Relaxed point defects in YMgKGe2Se6 (P312)

Each is one defect in a periodic cell, named by the atoms that it adds and removes. Nearby atoms may have rearranged, and its site needn't be the most stable one. Unless it was free, the lattice is the bulk crystal's, which may come from another functional.

Mg in place of one K atom (Ge10K4Mg6Se30Y5, charge +1), loosely relaxed in r2SCAN+rVV10:
55
Lattice="-3.3667 -5.8313 8.5079 -10.1001 5.8313 0 -10.1001 -5.8313 -8.5079" pbc="T T T"
Se -17.931 0.05 -6.244
Se -11.332 -3.961 -6.117
Se -14.632 -2.061 -6.11
Ge -13.513 -0.021 -5.7
Ge -10.116 -5.877 -5.484
Mg -6.744 -3.886 -4.481
Y -10.102 -1.941 -4.531
Mg -13.479 -3.879 -4.27
Y -16.846 -1.938 -4.259
Y -13.46 -7.77 -3.984
Mg -20.196 -3.854 -4.028
Ge -13.485 0.063 -3.316
Ge -10.03 -5.793 -3.092
Ge -16.849 -5.775 -2.815
Se -8.852 -3.795 -2.672
Se -5.629 -2.071 -2.718
Se -12.343 -1.923 -2.725
Se -9.039 -0.018 -2.663
Se -12.286 1.972 -2.651
Se -15.75 0.124 -2.649
Se -12.302 -5.681 -2.454
Se -15.629 -3.788 -2.419
Se -15.776 -7.821 -2.273
Se -19.091 -1.968 -2.333
Se -12.24 -9.758 -2.105
Se -19.15 -5.682 -2.107
K -13.323 -3.657 -0.06
K -6.635 -3.741 -0.042
K -3.509 1.713 0.037
K -10.172 1.78 0.028
Mg -20.176 -4.088 0.126
Se -11.14 -7.848 2.124
Se -18.107 -3.903 2.105
Se -14.576 -5.743 2.26
Se -7.756 -5.723 2.369
Se -11.242 -3.799 2.484
Se -14.46 -1.911 2.499
Se -7.851 -2.005 2.641
Se -7.976 1.919 2.625
Se -11.237 3.749 2.633
Se -4.498 -3.819 2.65
Se -4.506 -0.016 2.712
Se -11.114 0.095 2.72
Ge -10.058 -5.821 2.868
Ge -6.797 -0.012 3.306
Ge -13.41 0.069 3.254
Y -16.819 -1.932 4.071
Mg -13.454 -3.894 4.181
Mg -6.719 -3.886 4.314
Y -10.099 -1.949 4.435
Ge -10.126 -5.908 5.246
Ge -13.457 -0.032 5.633
Se -5.7 -5.849 6.016
Se -8.942 -4.006 6
Se -12.392 -2.077 6.129

Mg in place of one Ge atom (Ge9K5Mg6Se30Y5, charge -4), relaxed in r2SCAN+rVV10:
55
Lattice="-3.3667 -5.8313 8.5079 -10.1001 5.8313 0 -10.1001 -5.8313 -8.5079" pbc="T T T"
Mg -10.118 -5.861 -5.985
Se -11.386 -3.719 -5.991
Se -17.735 0.061 -6.019
Se -14.559 -1.995 -5.915
Ge -13.474 0.008 -5.341
Y -13.393 -7.771 -4.292
Mg -20.22 -3.849 -4.272
Mg -13.439 -3.897 -4.197
Mg -6.778 -3.94 -4.225
Y -10.127 -2.056 -4.208
Y -16.911 -1.879 -4.23
Ge -10.137 -5.849 -3.423
Ge -16.8 -5.817 -2.983
Ge -13.477 0.016 -2.965
Se -22.392 -3.953 -2.635
Se -12.402 -5.756 -2.472
Se -8.906 -3.911 -2.475
Se -19.123 -2.021 -2.491
Se -5.64 -2.024 -2.459
Se -9.028 0.033 -2.469
Se -15.683 -7.794 -2.376
Se -19.068 -5.813 -2.357
Se -15.65 -3.825 -2.446
Se -12.362 -1.984 -2.367
Se -15.768 0.044 -2.38
Se -12.323 1.968 -2.337
K -16.778 -9.714 0.021
K -20.237 -3.852 -0.018
K -10.041 1.885 0.045
K -13.517 -3.961 0.061
K -6.762 -3.816 0.065
Ge -13.448 0.039 2.189
Se -11.306 3.638 2.405
Se -11.221 -7.833 2.511
Se -7.832 -5.781 2.507
Se -11.274 -3.874 2.511
Se -4.45 0.131 2.519
Se -7.832 1.982 2.498
Se -14.542 -5.794 2.615
Se -18.034 -3.875 2.571
Se -4.766 -3.668 2.646
Se -14.672 -2.225 2.601
Se -7.84 -1.998 2.588
Se -10.873 -0.009 2.612
Ge -10.109 -5.833 3.094
Ge -6.719 0.002 3.145
Mg -13.496 -3.875 4.316
Y -16.782 -1.919 4.288
Y -10.119 -1.918 4.343
Mg -6.715 -3.842 4.357
Ge -13.452 0.022 4.784
Ge -10.103 -5.851 5.469
Se -5.563 -5.743 5.891
Se -12.448 -1.952 5.893
Se -8.92 -3.911 6.109

Mg in place of one Ge atom (Ge9K5Mg6Se30Y5, charge -1, atomic moments summing to 0.6 μB), relaxed in r2SCAN+rVV10:
55
Lattice="-3.3667 -5.8313 8.5079 -10.1001 5.8313 0 -10.1001 -5.8313 -8.5079" pbc="T T T"
Mg -10.082 -5.866 -6.106
Se -11.373 -3.773 -5.989
Se -14.548 -1.972 -6.031
Se -17.729 0.097 -6.037
Ge -13.449 0.022 -5.429
Mg -13.456 -3.867 -4.302
Mg -6.723 -3.905 -4.307
Y -10.128 -1.986 -4.329
Y -16.858 -1.888 -4.348
Ge -10.114 -5.818 -3.325
Ge -16.805 -5.813 -3.111
Ge -13.466 0.003 -3.059
Se -12.38 -5.779 -2.597
Se -8.92 -3.899 -2.581
Se -19.123 -1.983 -2.607
Se -12.277 -9.707 -2.476
Se -15.709 -7.822 -2.528
Se -19.099 -5.768 -2.521
Se -15.64 -3.85 -2.533
Se -12.349 -1.987 -2.471
Se -5.658 -2.022 -2.479
Se -15.752 0.042 -2.486
Se -9.046 0.028 -2.492
Se -12.298 1.969 -2.448
K -16.818 -9.607 0.008
K -20.076 -3.858 -0.019
K -13.443 -3.914 -0.034
K -6.81 -3.916 -0.019
K -10.142 1.849 0.014
Se -11.192 -7.832 2.444
Se -4.453 0.047 2.415
Se -7.915 1.941 2.427
Se -7.822 -5.777 2.522
Se -14.526 -5.709 2.51
Se -11.285 -3.872 2.5
Se -4.631 -3.925 2.488
Se -17.939 -3.817 2.496
Se -14.58 -2.014 2.515
Se -7.854 -2.013 2.492
Se -11.205 -0.051 2.481
Se -11.263 3.636 2.476
Ge -6.727 -0.002 3.03
Ge -10.117 -5.84 3.078
Ge -13.487 -0.01 3.084
Y -3.319 -1.955 4.153
Mg -10.111 1.938 4.192
Mg -13.481 -3.882 4.287
Mg -6.738 -3.881 4.28
Y -10.106 -1.956 4.283
Y -16.83 -1.924 4.304
Ge -10.13 -5.848 5.446
Ge -13.468 0.012 5.455
Se -8.929 -3.897 6.043
Se -5.651 -5.767 6.077
Se -12.375 -2.003 6.057

Mg in place of one Se atom (Ge10K5Mg6Se29Y5, charge +2), relaxed in r2SCAN+rVV10:
55
Lattice="-3.3667 -5.8313 8.5079 -10.1001 5.8313 0 -10.1001 -5.8313 -8.5079" pbc="T T T"
Se -11.207 -3.846 -6.172
Se -14.717 -1.912 -6.084
Ge -9.774 -5.781 -5.994
Ge -13.541 0.053 -5.471
Mg -13.37 -3.906 -4.443
Y -10.122 -1.96 -4.331
Mg -20.25 -3.843 -4.209
Y -16.704 -2.117 -4.062
Mg -6.583 -3.601 -4.034
Ge -9.93 -5.817 -3.565
Ge -16.776 -5.749 -3.128
Ge -13.506 0.014 -3.111
Se -12.19 -5.755 -2.842
Se -8.872 -3.896 -2.656
Se -15.65 -7.745 -2.595
Se -19.099 -1.964 -2.648
Se -15.419 -3.925 -2.461
Se -12.382 -1.979 -2.538
Se -9.026 0.017 -2.511
Se -15.81 0.084 -2.535
Se -12.324 1.975 -2.513
Se -12.324 -9.541 -2.447
Se -19.007 -5.653 -2.386
Se -5.53 -1.906 -2.301
K -16.727 -9.435 -0.006
K -13.118 -4.084 -0.019
K -6.8 -3.86 0.043
K -20.152 -3.6 -0.022
K -10.781 0.835 -0.045
Mg -8.999 3.985 0.734
Se -11.173 3.796 2.248
Se -4.481 0.078 2.292
Se -14.629 -5.802 2.406
Se -8.021 2.07 2.427
Se -11.148 -7.762 2.543
Se -7.79 -5.677 2.58
Se -4.54 -4.024 2.575
Se -18.117 -3.798 2.555
Se -14.509 -2.077 2.618
Se -7.926 -1.941 2.582
Se -11.272 -3.789 2.72
Se -11.193 -0.025 2.846
Ge -6.726 0.05 2.981
Ge -10.058 -5.765 3.19
Ge -13.484 -0.099 3.361
Y -3.348 -1.914 4.067
Mg -13.563 -4.08 4.217
Y -16.803 -1.854 4.303
Mg -6.714 -3.842 4.352
Y -10.061 -1.925 4.58
Ge -10.07 -5.801 5.554
Ge -13.51 0.102 5.742
Se -5.712 -5.735 6.209
Se -8.917 -3.861 6.238
Se -12.325 -1.811 6.63

Mg in place of one Se atom (Ge10K5Mg6Se29Y5, charge -2), relaxed in r2SCAN+rVV10:
55
Lattice="-3.3667 -5.8313 8.5079 -10.1001 5.8313 0 -10.1001 -5.8313 -8.5079" pbc="T T T"
K -13.754 -3.782 -8.424
Mg -17.667 -0.39 -6.469
Se -15.1 -1.428 -6.277
Ge -10.215 -5.869 -6.06
Se -11.566 -3.793 -6.002
Se -18.144 -2.857 -5.997
Se -7.796 -3.737 -5.869
Ge -13.421 0.132 -5.554
Y -9.831 -2.101 -4.553
Mg -20.27 -3.653 -4.254
Mg -13.352 -4.164 -4.099
Y -16.601 -2.191 -3.854
Mg -6.572 -3.836 -3.672
Ge -16.935 -5.813 -3.543
Ge -10.008 -5.744 -3.534
Ge -13.342 -0.025 -3.174
Se -12.253 -2.045 -2.687
Se -15.979 -7.784 -2.551
Se -19.134 -5.567 -2.597
Se -19.005 -1.794 -2.553
Se -12.187 -5.892 -2.511
Se -9.115 -0.068 -2.546
Se -12.242 1.934 -2.462
Se -15.488 -4.15 -2.385
Se -9.006 -3.854 -2.428
Se -15.599 -0.017 -2.356
Se -12.277 -9.626 -2.306
Se -5.574 -1.885 -2.328
K -19.702 -3.393 -0.071
K -13.17 -3.778 0.02
K -6.859 -3.951 0.134
K -10.037 1.916 0.08
Se -14.478 -5.806 2.397
Ge -6.896 0.128 2.443
Se -17.718 -3.634 2.486
Se -7.928 -5.857 2.615
Se -4.659 -3.948 2.601
Se -7.877 -2.19 2.635
Se -1.447 -2.075 2.558
Se -14.508 -1.953 2.598
Se -4.417 0.045 2.593
Se -11.139 0.119 2.568
Ge -10.389 -6.074 2.747
Se -11.315 -3.793 2.669
Ge -13.419 0.043 3.202
Mg -13.428 -3.913 4.31
Y -10.068 -1.906 4.321
Mg -6.85 -3.939 4.36
Y -3.527 -1.96 4.363
Y -16.772 -1.818 4.381
Ge -10.222 -5.89 5.194
Ge -13.406 0.059 5.586
Se -9.059 -3.973 6.025
Se -5.598 -5.728 6.209
Se -12.334 -1.965 6.165

Mg in place of one Se atom (Ge10K5Mg6Se29Y5, charge -4), relaxed in r2SCAN+rVV10:
55
Lattice="-3.3667 -5.8313 8.5079 -10.1001 5.8313 0 -10.1001 -5.8313 -8.5079" pbc="T T T"
Se -17.751 -1.495 -6.778
Ge -9.92 -5.726 -6.142
Se -11.657 -3.822 -5.871
Se -14.447 -1.882 -5.759
Se -8.008 -3.399 -5.676
Mg -16.384 0.369 -5.699
Ge -13.273 -0.012 -4.793
Y -16.869 -2.459 -4.359
Y -10.205 -2.226 -4.175
Mg -13.492 -3.881 -4.051
Ge -10.039 -5.911 -3.571
Ge -16.937 -5.804 -3.338
Mg -7.138 -3.635 -3.348
Se -16.271 -0.104 -3.107
Se -15.851 -7.813 -2.652
Se -12.302 -5.958 -2.655
Se -19.201 -2.188 -2.748
Se -19.184 -5.808 -2.483
Se -8.936 -0.108 -2.508
Se -11.983 2.153 -2.496
Se -12.549 -9.624 -2.441
Se -5.517 -1.945 -2.39
Se -15.64 -4.03 -2.34
Se -12.33 -2.089 -2.345
Ge -13.547 0.131 -2.258
Se -9.307 -4.079 -2.082
K -20.248 -3.702 -0.149
K -16.998 -9.511 0.029
K -13.248 -4.142 0.036
K -6.728 -4.127 0.032
K -9.72 2.103 0.134
Se -17.671 -4.007 2.371
Se -4.59 -3.92 2.422
Se -14.484 -2.026 2.424
Ge -10.18 -6.124 2.489
Se -7.825 -1.993 2.476
Se -11.148 0.086 2.499
Se -4.638 0.207 2.479
Se -11.322 3.725 2.526
Se -7.711 -5.809 2.578
Se -11.254 -3.847 2.589
Se -14.422 -5.846 2.745
Ge -7.064 0.323 2.721
Ge -13.467 -0.009 3.047
Y -3.482 -1.83 4.041
Mg -6.764 -3.913 4.227
Y -16.772 -2.041 4.245
Y -10.055 -1.969 4.213
Mg -13.334 -3.97 4.322
Mg -10.522 1.95 4.374
Ge -10.143 -5.966 5.003
Ge -13.531 -0.006 5.433
Se -8.989 -4.02 5.857
Se -5.705 -5.767 6.021
Se -12.267 -1.901 6.039

Mg in place of one Se atom (Ge10K5Mg6Se29Y5, charge +1, atomic moments summing to 0.6 μB), relaxed in r2SCAN+rVV10:
55
Lattice="-3.3667 -5.8313 8.5079 -10.1001 5.8313 0 -10.1001 -5.8313 -8.5079" pbc="T T T"
Se -11.229 -3.803 -6.118
Se -14.694 -1.89 -6.096
Ge -9.816 -5.756 -5.979
Ge -13.53 0.05 -5.45
Mg -13.392 -3.931 -4.416
Mg -20.225 -3.79 -4.268
Y -10.128 -1.96 -4.296
Y -16.727 -2.088 -4.108
Mg -6.579 -3.604 -4.014
Ge -9.938 -5.821 -3.541
Ge -16.793 -5.759 -3.426
Ge -13.505 0.009 -3.089
Se -12.185 -5.753 -2.786
Se -15.698 -7.712 -2.628
Se -15.463 -3.95 -2.567
Se -8.869 -3.895 -2.639
Se -19.095 -1.948 -2.61
Se -18.99 -5.62 -2.525
Se -12.376 -1.972 -2.494
Se -9.023 0.002 -2.474
Se -15.807 0.088 -2.518
Se -12.322 1.97 -2.479
Se -12.304 -9.548 -2.428
Se -5.527 -1.915 -2.279
K -16.705 -9.443 0.005
K -13.222 -4.082 -0.031
K -20.108 -3.674 -0.027
K -10.729 0.892 -0.015
K -6.827 -3.879 0.072
Mg -9.051 4.05 0.746
Se -4.324 0.061 2.325
Se -11.241 3.842 2.267
Se -8.034 2.313 2.384
Se -14.613 -5.782 2.453
Se -11.15 -7.793 2.566
Se -7.8 -5.75 2.593
Se -4.533 -4.033 2.58
Se -18.099 -3.795 2.582
Ge -6.738 0.017 2.624
Se -11.316 -3.835 2.732
Se -7.937 -2.153 2.666
Se -14.494 -2.078 2.654
Se -11.171 -0.032 2.834
Ge -10.068 -5.788 3.212
Ge -13.458 -0.088 3.361
Y -3.372 -1.904 4.104
Mg -13.55 -4.069 4.275
Y -16.791 -1.86 4.333
Mg -6.703 -3.858 4.382
Y -10.019 -1.949 4.552
Ge -10.068 -5.805 5.582
Ge -13.484 0.102 5.74
Se -5.693 -5.734 6.214
Se -8.935 -3.876 6.291
Se -12.332 -1.819 6.634

Mg in place of one Se atom (Ge10K5Mg6Se29Y5, charge -1, atomic moments summing to 0.6 μB), loosely relaxed in r2SCAN+rVV10:
55
Lattice="-3.3667 -5.8313 8.5079 -10.1001 5.8313 0 -10.1001 -5.8313 -8.5079" pbc="T T T"
Mg -17.675 -0.494 -6.577
Se -15.111 -1.456 -6.306
Ge -10.188 -5.912 -6.055
Se -11.542 -3.85 -6.053
Se -18.086 -3.181 -6.04
Se -7.83 -3.83 -5.915
Y -9.8 -2.122 -4.616
Mg -20.301 -3.696 -4.26
Y -13.603 -7.792 -4.129
Mg -13.281 -4.151 -4.072
Y -16.555 -2.248 -3.894
Mg -6.483 -3.855 -3.789
Ge -9.983 -5.745 -3.559
Ge -16.921 -5.794 -3.19
Ge -13.352 -0.053 -3.199
Se -12.22 -2.055 -2.719
Se -18.983 -1.851 -2.687
Se -9.113 -0.076 -2.597
Se -15.94 -7.826 -2.476
Se -12.154 -5.903 -2.509
Se -8.968 -3.87 -2.479
Se -12.265 1.923 -2.515
Se -19.154 -5.575 -2.434
Se -5.58 -1.887 -2.369
Se -15.61 -0.049 -2.4
Se -12.274 -9.634 -2.318
Se -15.452 -4.107 -2.257
K -13.072 -3.746 0.036
K -19.764 -3.066 -0.005
K -10.161 1.878 0.034
K -6.831 -3.891 0.091
K -3.682 2.045 0.067
Se -14.5 -5.815 2.343
Se -17.79 -3.647 2.532
Se -1.451 -2.089 2.536
Se -7.918 -5.792 2.578
Se -4.681 -3.908 2.615
Se -7.915 -2.008 2.567
Se -14.523 -1.946 2.575
Se -11.176 0.115 2.597
Se -4.452 0.121 2.62
Ge -10.376 -6.042 2.72
Se -11.278 -3.759 2.68
Ge -16.801 -5.705 2.934
Ge -6.844 0.166 2.868
Ge -13.464 0.052 3.216
Mg -13.442 -3.928 4.269
Mg -6.877 -3.9 4.318
Y -10.108 -1.867 4.379
Y -16.776 -1.793 4.362
Ge -10.219 -5.89 5.162
Ge -13.444 0.063 5.598
Se -9.054 -3.96 5.984
Se -5.632 -5.705 6.206
Se -12.365 -1.956 6.182

Mg in place of one Se atom (Ge10K5Mg6Se29Y5, charge -3, atomic moments summing to 0.6 μB), loosely relaxed in r2SCAN+rVV10:
55
Lattice="-3.3667 -5.8313 8.5079 -10.1001 5.8313 0 -10.1001 -5.8313 -8.5079" pbc="T T T"
Se -17.898 -1.209 -6.759
Se -11.572 -3.892 -5.993
Se -14.507 -1.926 -5.859
Ge -9.93 -5.771 -5.798
Se -8.009 -3.359 -5.6
Mg -16.356 0.486 -5.65
Ge -13.288 -0.036 -4.871
Y -16.891 -2.426 -4.387
Mg -13.502 -3.95 -4.172
Y -10.202 -2.205 -4.171
Ge -10.025 -5.91 -3.306
Ge -16.93 -5.795 -3.34
Mg -7.146 -3.603 -3.273
Se -16.275 -0.096 -3.116
Se -19.185 -2.206 -2.675
Se -15.856 -7.803 -2.636
Se -12.328 -5.96 -2.609
Se -12.001 2.098 -2.57
Se -19.18 -5.792 -2.503
Se -12.37 -2.165 -2.462
Se -8.935 -0.126 -2.542
Se -12.542 -9.647 -2.424
Se -15.63 -3.999 -2.406
Se -5.495 -1.924 -2.38
Ge -13.551 0.078 -2.322
Se -9.302 -4.041 -1.962
K -20.295 -3.742 -0.108
K -13.286 -4.103 0.029
K -6.677 -4.08 0.075
K -9.805 2.07 0.08
Se -17.638 -3.998 2.309
Se -4.548 -3.912 2.43
Se -14.482 -2.027 2.41
Ge -10.159 -6.119 2.467
Se -7.825 -1.94 2.457
Se -11.143 0.106 2.5
Se -4.589 0.139 2.478
Se -7.694 -5.786 2.566
Se -11.25 -3.852 2.565
Se -11.277 3.756 2.557
Se -14.434 -5.904 2.686
Ge -7.009 0.347 2.734
Ge -13.457 -0.022 3.049
Y -3.485 -1.876 4.1
Mg -6.767 -3.892 4.217
Y -16.776 -2.032 4.219
Y -10.059 -1.968 4.197
Mg -13.337 -3.993 4.268
Mg -10.514 1.93 4.404
Ge -10.123 -5.965 4.981
Ge -13.524 -0.03 5.432
Se -8.996 -4.009 5.844
Se -5.698 -5.781 6.003
Se -12.272 -1.931 6.03
K -6.893 -3.777 8.474

Ge in place of one K atom (Ge11K4Mg5Se30Y5, charge -1), relaxed in r2SCAN+rVV10:
55
Lattice="-3.3667 -5.8313 8.5079 -10.1001 5.8313 0 -10.1001 -5.8313 -8.5079" pbc="T T T"
Se -11.329 -3.924 -6.091
Se -14.523 -2.017 -6.102
Se -17.959 0.038 -6.146
Ge -10.123 -5.873 -5.498
Ge -13.474 0.05 -5.546
Mg -6.761 -3.886 -4.453
Y -10.087 -1.951 -4.43
Y -16.773 -1.911 -4.405
Mg -13.459 -3.851 -4.274
Y -13.483 -7.743 -4.146
Ge -13.468 0.022 -3.173
Ge -10.168 -5.752 -3.115
Ge -16.821 -5.776 -2.962
Se -8.899 -3.857 -2.588
Se -5.75 -2.113 -2.623
Se -12.347 -1.979 -2.605
Se -9.052 -0.081 -2.577
Se -15.763 0.049 -2.597
Se -11.981 -9.457 -2.494
Se -15.667 -3.782 -2.485
Se -18.968 -1.874 -2.49
Se -12.322 1.941 -2.497
Se -19.15 -5.694 -2.362
Se -12.41 -5.656 -2.434
Se -15.769 -7.794 -2.349
Ge -20.141 -3.616 -0.978
K -6.549 -3.865 0.045
K -13.515 -3.588 0.047
K -10.177 1.688 0.013
K -3.446 1.768 -0.037
Se -11.216 -7.848 2.279
Se -18.069 -3.898 2.3
Se -7.836 -5.797 2.376
Se -14.551 -5.746 2.372
Se -11.285 -3.876 2.426
Se -11.268 3.826 2.432
Se -7.923 1.93 2.472
Se -7.867 -2.022 2.558
Se -4.494 0.049 2.585
Se -14.489 -1.899 2.727
Se -11.294 0.044 2.735
Se -4.534 -3.93 2.815
Ge -10.119 -5.861 2.953
Ge -6.79 -0.033 3.164
Ge -13.484 0.005 3.855
Mg -10.111 1.963 4.101
Mg -13.488 -3.912 4.24
Y -16.878 -1.97 4.184
Mg -6.784 -3.964 4.29
Y -10.215 -1.995 4.317
Ge -10.136 -5.89 5.33
Se -5.97 -5.887 5.961
Se -8.963 -3.947 5.996
Se -12.332 -2.325 6.037
Ge -13.546 -0.126 6.432

Ge in place of one K atom (Ge11K4Mg5Se30Y5, charge -2, atomic moments summing to 0.6 μB), relaxed in r2SCAN+rVV10:
55
Lattice="-3.3667 -5.8313 8.5079 -10.1001 5.8313 0 -10.1001 -5.8313 -8.5079" pbc="T T T"
Se -11.309 -3.926 -6.096
Se -14.525 -1.998 -6.142
Se -17.94 0.037 -6.149
Ge -13.485 0.053 -5.561
Ge -10.103 -5.887 -5.508
Mg -6.765 -3.888 -4.465
Y -10.087 -1.952 -4.434
Y -16.766 -1.935 -4.376
Mg -13.455 -3.845 -4.301
Y -13.507 -7.728 -4.222
Ge -13.481 0.032 -3.184
Ge -10.159 -5.787 -3.121
Se -12.03 -9.428 -2.585
Ge -16.76 -5.797 -2.555
Se -8.908 -3.867 -2.608
Se -5.762 -2.103 -2.631
Se -12.318 -1.946 -2.616
Se -9.055 -0.08 -2.58
Se -15.773 0.112 -2.611
Se -12.404 -5.662 -2.466
Se -15.528 -3.654 -2.544
Se -12.323 1.944 -2.502
Se -15.642 -8.008 -2.416
Se -19.32 -5.663 -2.435
Se -18.965 -1.881 -2.446
Ge -20.224 -3.695 -1.033
K -13.499 -3.585 0.022
K -10.104 1.696 0.022
K -3.42 1.736 -0.04
K -6.613 -3.802 0.06
Se -11.214 -7.835 2.287
Se -18.073 -3.889 2.279
Se -7.84 -5.786 2.381
Se -14.555 -5.745 2.37
Se -11.288 -3.868 2.428
Se -11.249 3.827 2.375
Se -4.548 0.086 2.623
Se -7.909 1.882 2.578
Se -4.529 -3.953 2.726
Se -7.839 -1.988 2.678
Se -14.515 -1.917 2.7
Se -11.313 0.009 2.663
Ge -10.121 -5.846 2.962
Ge -6.777 -0.029 3.496
Ge -13.491 0.003 3.793
Mg -10.134 1.935 4.064
Mg -13.501 -3.91 4.227
Y -16.89 -1.98 4.17
Mg -6.752 -3.947 4.296
Y -10.217 -1.967 4.332
Ge -10.135 -5.869 5.339
Se -5.973 -5.923 5.941
Se -8.968 -3.938 6.018
Se -12.369 -2.329 6.014
Ge -13.544 -0.101 6.373

Ge in place of one Mg atom (Ge11K5Mg4Se30Y5, charge -2), loosely relaxed in r2SCAN+rVV10:
55
Lattice="-3.3667 -5.8313 8.5079 -10.1001 5.8313 0 -10.1001 -5.8313 -8.5079" pbc="T T T"
Se -17.938 -0.075 -6.181
Se -11.238 -3.901 -6.131
Se -14.491 -1.941 -5.825
Ge -10.092 -5.852 -5.497
Ge -13.438 -0.001 -4.739
Ge -6.722 -3.974 -4.275
Mg -13.428 -3.879 -4.283
Y -16.829 -1.956 -4.291
Y -10.082 -1.98 -4.267
Ge -10.12 -5.873 -3.114
Ge -16.823 -5.802 -3.111
Se -15.755 -7.837 -2.561
Se -12.424 -5.891 -2.567
Se -12.231 -2.264 -2.564
Se -19.171 -2.087 -2.568
Se -16.041 0.042 -2.608
Se -12.08 2.209 -2.596
Se -12.272 -9.692 -2.537
Se -19.107 -5.776 -2.516
Se -15.638 -3.883 -2.47
Se -8.982 0.026 -2.481
Se -9.041 -3.936 -2.396
Se -5.576 -1.964 -2.45
Ge -13.435 -0.01 -2.173
K -6.749 -3.941 -0.076
K -10.104 1.987 -0.082
K -16.913 -9.541 0.024
K -13.405 -4.064 0
K -20.04 -3.871 0.049
Se -11.312 -7.664 2.217
Se -7.812 -5.763 2.446
Se -4.563 -3.881 2.4
Se -14.564 -1.982 2.365
Se -7.827 -2.001 2.432
Se -11.178 0.071 2.44
Se -4.45 0.058 2.424
Se -7.941 1.932 2.412
Se -11.229 3.814 2.416
Se -11.263 -3.81 2.48
Se -14.619 -5.777 2.683
Se -17.954 -3.954 2.675
Ge -10.114 -5.827 2.992
Ge -13.478 -0.01 3.006
Ge -6.735 0.008 3.023
Mg -13.459 -3.886 4.214
Mg -6.745 -3.885 4.183
Y -3.385 -1.965 4.174
Y -10.09 -1.916 4.218
Mg -10.13 1.952 4.187
Y -16.794 -1.946 4.262
Ge -10.092 -5.856 5.375
Ge -13.472 0.03 5.386
Se -5.648 -5.658 5.991
Se -8.918 -3.87 5.957
Se -12.288 -1.919 6.003

Ge in place of one Mg atom (Ge11K5Mg4Se30Y5, charge -4), loosely relaxed in r2SCAN+rVV10:
55
Lattice="-3.3667 -5.8313 8.5079 -10.1001 5.8313 0 -10.1001 -5.8313 -8.5079" pbc="T T T"
Se -18.002 -0.196 -6.401
Se -11.254 -3.891 -6.183
Se -14.505 -1.93 -5.908
Ge -10.088 -5.847 -5.6
Ge -13.421 0.012 -4.818
Mg -13.461 -3.881 -4.363
Y -16.849 -1.957 -4.399
Ge -6.624 -3.94 -4.274
Y -10.102 -1.945 -4.236
Ge -16.845 -5.773 -3.173
Ge -10.089 -5.84 -3.208
Se -12.045 2.242 -2.699
Se -12.299 -9.673 -2.59
Se -15.68 -7.741 -2.569
Se -12.389 -5.889 -2.627
Se -19.118 -5.633 -2.558
Se -15.637 -3.869 -2.559
Se -12.335 -2.306 -2.615
Se -5.513 -2.338 -2.57
Se -19.186 -2.073 -2.647
Se -15.988 -0.143 -2.603
Se -9.235 0.026 -2.534
Se -9.013 -3.933 -2.421
Ge -13.416 0 -2.228
Ge -6.701 -0.023 -2.195
K -6.741 -4.146 -0.067
K -10.18 1.961 -0.144
K -16.917 -9.495 -0.039
K -13.271 -4.052 0.013
K -20.18 -3.716 0.08
Se -14.556 -1.977 2.296
Se -7.828 -1.996 2.343
Se -7.957 1.926 2.314
Se -4.561 -3.89 2.402
Se -11.182 0.083 2.416
Se -4.466 0.067 2.369
Se -11.266 3.818 2.375
Se -11.161 -7.676 2.605
Se -14.622 -5.821 2.562
Se -7.892 -5.716 2.64
Se -17.92 -3.953 2.565
Se -11.239 -3.911 2.685
Ge -13.475 -0.034 3.002
Ge -6.767 0.001 2.952
Ge -10.082 -5.819 3.731
Y -3.401 -1.947 4.129
Mg -10.145 1.965 4.122
Mg -13.446 -3.948 4.179
Mg -6.759 -3.852 4.19
Y -16.83 -1.943 4.222
Y -10.075 -1.913 4.244
Ge -13.484 0.008 5.393
Se -8.751 -3.566 5.901
Se -5.653 -5.651 5.998
Se -12.255 -1.87 6.072

Ge in place of one Mg atom (Ge11K5Mg4Se30Y5, charge -1, atomic moments summing to 0.6 μB), relaxed in r2SCAN+rVV10:
55
Lattice="-3.3667 -5.8313 8.5079 -10.1001 5.8313 0 -10.1001 -5.8313 -8.5079" pbc="T T T"
Se -11.253 -3.89 -6.081
Se -17.935 -0.049 -6.123
Se -14.524 -1.972 -5.911
Ge -10.101 -5.85 -5.472
Ge -13.446 -0.01 -5.074
Mg -13.441 -3.892 -4.265
Ge -6.722 -3.942 -4.263
Y -16.833 -1.951 -4.256
Y -10.081 -1.969 -4.255
Ge -10.125 -5.863 -3.096
Ge -16.827 -5.816 -3.1
Ge -13.436 -0.016 -2.636
Se -12.27 -9.697 -2.524
Se -15.745 -7.839 -2.541
Se -12.425 -5.859 -2.543
Se -19.112 -5.772 -2.509
Se -15.64 -3.884 -2.474
Se -12.263 -2.188 -2.507
Se -19.145 -2.052 -2.529
Se -15.928 0.048 -2.526
Se -8.992 0.038 -2.488
Se -12.153 2.109 -2.522
Se -9.027 -3.914 -2.408
Se -5.581 -1.952 -2.442
K -16.871 -9.613 0.004
K -13.427 -4.017 0.003
K -20.125 -3.886 0.022
K -6.774 -3.89 -0.039
K -10.063 1.976 -0.042
Se -11.285 -7.72 2.31
Se -4.564 -3.886 2.418
Se -14.562 -1.999 2.426
Se -7.829 -1.992 2.45
Se -11.179 0.068 2.448
Se -4.443 0.059 2.441
Se -7.92 1.954 2.447
Se -11.219 3.812 2.438
Se -7.812 -5.783 2.46
Se -11.267 -3.83 2.478
Se -14.581 -5.784 2.592
Se -17.963 -3.921 2.581
Ge -10.109 -5.828 3.017
Ge -13.472 -0.006 3.027
Ge -6.727 0.011 3.039
Mg -13.455 -3.884 4.234
Mg -6.742 -3.886 4.2
Y -3.383 -1.965 4.188
Y -10.093 -1.919 4.226
Mg -10.113 1.95 4.209
Y -16.804 -1.94 4.273
Ge -10.089 -5.834 5.393
Ge -13.467 0.022 5.401
Se -5.646 -5.705 6.002
Se -8.909 -3.86 5.974
Se -12.326 -1.957 6.001
